Relaxed point defects in Zn2Sn2SbP3 (C2)

Each is one defect in a periodic cell, named by the atoms that it adds and removes. Nearby atoms may have rearranged, and its site needn't be the most stable one. Unless it was free, the lattice is the bulk crystal's, which may come from another functional.

One interstitial Br atom (BrP18Sb6Sn12Zn12, charge -1), relaxed in r2SCAN+rVV10:
49
Lattice="3.886 -8.6753 5.1862 3.886 8.6753 5.1862 -5.1873 0 10.375" pbc="T T T"
P 1.216 1.646 3.936
P 1.314 -4.246 3.969
Zn -0.438 0.003 4.512
Sb 3.906 -7.306 5.226
Sb 2.533 -0.624 5.597
Zn 1.614 -2.978 5.918
Zn 1.786 2.874 5.905
P -0.21 -1.414 6.479
Sn 4.532 -5.496 7.186
Sn 4.647 5.94 7.175
Sn 4.386 0.39 7.429
P 2.558 -4.025 7.751
P 2.774 7.471 7.777
P 2.447 1.946 7.988
Sn 0.603 0.226 8.294
Sn 0.907 5.9 8.285
Sn 0.68 -5.584 8.389
P -1.368 -4.311 9.242
P 5.093 -1.329 9.216
P -1.378 1.521 9.184
Zn 3.379 -2.889 9.66
Zn -3.107 -0.022 9.68
Zn 3.488 2.959 9.849
Sb 1.303 -1.51 10.326
Sb 1.291 -7.361 10.41
Sb 1.323 4.215 10.445
Zn -0.754 -2.908 11.063
Zn 5.728 -0.047 11.119
Zn -0.689 2.686 11.134
P -2.475 -1.359 11.545
P 3.953 -4.233 11.55
P 4.013 1.519 11.641
P -2.374 4.252 11.582
Sn 1.982 -5.603 12.408
Sn 2.057 0.093 12.43
Sn 1.756 5.914 12.552
P 0.057 -4.069 12.965
P 0.124 1.58 13.044
P -0.112 7.482 13.026
Sn -1.956 0.22 13.486
Sn -2.04 5.969 13.474
Sn -1.865 -5.589 13.557
P 2.858 -1.449 14.29
Zn 1.36 -3.264 14.72
Zn 0.805 2.811 14.946
Sb -1.31 4.235 15.522
Br 0.199 -1.525 15.861
Zn 3.034 -0.064 16.282
P 1.314 1.522 16.866

One interstitial Br atom (BrP18Sb6Sn12Zn12, charge +1), loosely relaxed in r2SCAN+rVV10:
49
Lattice="3.886 -8.6753 5.1862 3.886 8.6753 5.1862 -5.1873 0 10.375" pbc="T T T"
P 1.235 1.538 3.928
P 1.271 -4.199 3.965
Zn -0.469 0.011 4.464
Sb 3.83 4.243 5.172
Zn 1.726 2.86 5.843
Zn 1.84 -2.898 5.892
P 0.146 -1.316 6.315
Sn 4.739 0.454 7.15
Sn 4.476 -5.627 7.182
Sn 4.503 5.976 7.199
P 2.338 -4.329 7.698
P 2.653 1.748 7.726
P 2.57 7.457 7.83
Sn 0.407 -5.73 8.32
Sn 0.737 0.203 8.259
Sn 0.589 5.966 8.338
Br 4.551 -2.536 8.485
P -1.408 -4.17 9.11
P 6.051 -0.502 9.199
P -1.289 1.471 9.153
Zn -2.995 -0.09 9.612
Zn 3.405 2.934 9.613
Zn 2.744 -3.471 9.861
Sb 1.154 -1.55 10.326
Sb 1.286 4.23 10.349
Sb 1.3 -7.338 10.357
Zn -0.812 2.819 11.032
Zn -0.91 -2.913 11.069
Zn 5.516 0.055 11.357
P 3.746 1.516 11.525
P -2.6 -1.352 11.586
P 3.851 -4.364 11.668
Sn 2.071 6.006 12.293
Sn 1.838 0.101 12.39
Sn 1.861 -5.671 12.475
P 0.161 7.503 12.837
P -0.043 1.661 12.924
P 0.031 -4.012 12.952
Sn -1.925 -5.478 13.422
Sn -1.687 5.963 13.447
Sn -1.955 0.16 13.55
P 2.52 -1.34 14.358
Zn 0.751 2.967 14.703
Zn 0.822 -2.906 14.882
Sb -1.249 -7.34 15.342
Sb -1.222 -1.492 15.661
Zn 3.078 0.033 16.225
P 1.467 1.747 16.585
P 1.374 -4.313 16.706

One interstitial Br atom (BrP18Sb6Sn12Zn12, atomic moments summing to 0.6 μB), relaxed in r2SCAN+rVV10:
49
Lattice="3.886 -8.6753 5.1862 3.886 8.6753 5.1862 -5.1873 0 10.375" pbc="T T T"
P 1.227 1.556 3.916
P 1.276 -4.215 3.971
Zn -0.47 0.013 4.446
Sb 3.795 4.281 5.135
Sb 3.943 -1.515 5.265
Zn 1.723 2.862 5.834
Zn 1.825 -2.923 5.918
P 0.158 -1.304 6.308
Sn 4.735 0.418 7.121
Sn 4.52 -5.562 7.16
Sn 4.488 5.955 7.202
P 2.308 -4.364 7.719
P 2.665 1.736 7.708
P 2.555 7.448 7.818
Sn 0.38 -5.761 8.293
Sn 0.742 0.205 8.265
Sn 0.586 5.959 8.341
Br 4.484 -2.547 8.491
P 6.135 -0.441 9.106
P -1.268 1.499 9.185
Zn -2.977 -0.058 9.641
Zn 3.418 2.904 9.607
Zn 2.726 -3.496 9.863
Sb 1.298 -7.336 10.347
Sb 1.129 -1.572 10.328
Sb 1.32 4.232 10.354
Zn -0.931 -2.939 11.073
Zn -0.791 2.864 11.059
Zn 5.569 0.051 11.296
P 3.743 1.461 11.507
P -2.614 -1.367 11.591
P -2.46 4.437 11.564
P 3.839 -4.373 11.674
Sn 2.091 6.014 12.303
Sn 1.826 0.083 12.388
Sn 1.855 -5.683 12.483
P -0.052 1.649 12.934
P 0.235 7.548 12.856
P 0.022 -4.029 12.963
Sn -1.923 -5.517 13.447
Sn -1.685 6.075 13.443
Sn -1.978 0.154 13.552
P 2.457 4.481 14.291
P 2.519 -1.342 14.368
Zn 0.707 2.974 14.717
Zn 0.828 -2.91 14.888
Sb -1.265 -7.351 15.404
Zn 3.086 0.034 16.244
P 1.46 1.747 16.575
